Relaxed structures: Fm-3m SrCl2(111) on Fddd RuGa2(001)

1 cell of SrCl2(111) on 1 of RuGa2(001), with [1-10] along [110]; the film is strained by −4.2% and −4.3% in the plane and +6.2% along its normal. The learned potential PET-MAD placed the film on the substrate, for up to three pairs of terminations. DFT then relaxed up to 6 Å on each side of the interface, with the rest of the substrate held and the rest of the film rigid, and the same atoms of each slab alone.

The interface (10 Cl, 22 Ga, 11 Ru and 5 Sr atoms), relaxed in r2SCAN+rVV10:
48
Lattice="4.7109 0 0 2.3522 4.0816 0 0 0 57.6" pbc="T T F"
Ga 3.567 0.659 6.981
Ga 3.492 3.422 6.978
Ru 5.883 2.041 7.203
Ga 2.347 1.336 9.252
Ga 4.704 2.746 9.252
Ru 7.06 4.079 9.335
Ga 4.688 1.357 11.44
Ga 2.375 2.723 11.44
Ru 2.354 0 11.475
Ga 1.195 0.691 13.609
Ru 3.532 2.041 13.609
Ga 5.868 3.391 13.609
Ga 3.55 0.691 15.776
Ru 1.176 2.041 15.776
Ga 3.513 3.391 15.776
Ru 0 0 17.943
Ga 2.337 1.35 17.943
Ga 4.726 2.731 17.943
Ru 2.356 0 20.11
Ga 4.692 1.35 20.11
Ga 2.371 2.731 20.11
Ga 1.195 0.691 22.277
Ru 3.532 2.041 22.277
Ga 5.868 3.391 22.277
Ga 3.54 0.692 24.44
Ru 5.874 2.045 24.447
Ga 3.498 3.392 24.439
Ga 2.325 1.348 26.607
Ga 4.712 2.735 26.611
Ru 7.05 4.078 26.613
Ru 2.237 0.006 28.754
Ga 4.73 1.36 28.806
Ga 2.386 2.715 28.795
Cl 2.88 0.011 31.286
Sr 2.889 2.74 32.361
Cl 5.232 1.376 33.487
Cl 2.856 2.744 35.49
Sr 5.212 1.383 36.608
Cl 2.857 0.022 37.725
Cl 5.213 1.383 39.758
Sr 2.858 0.022 40.875
Cl 2.855 2.743 41.992
Cl 2.858 0.022 44.026
Sr 2.855 2.743 45.143
Cl 5.212 1.383 46.263
Cl 2.857 2.744 48.272
Sr 5.211 1.382 49.398
Cl 2.858 0.023 50.625

The strained slab of Fm-3m SrCl2(111) alone (10 Cl and 5 Sr atoms), relaxed in r2SCAN+rVV10:
15
Lattice="4.7109 0 0 2.3522 4.0816 0 0 0 33.6" pbc="T T F"
Cl 2.765 0.048 7.049
Sr 2.761 2.77 8.279
Cl 5.118 1.409 9.402
Cl 2.763 2.77 11.415
Sr 5.119 1.41 12.534
Cl 2.764 0.049 13.651
Cl 5.12 1.41 15.684
Sr 2.765 0.049 16.802
Cl 2.762 2.77 17.919
Cl 2.766 0.05 19.952
Sr 2.763 2.77 21.069
Cl 5.119 1.41 22.189
Cl 2.764 2.771 24.198
Sr 5.118 1.409 25.324
Cl 2.765 0.051 26.551
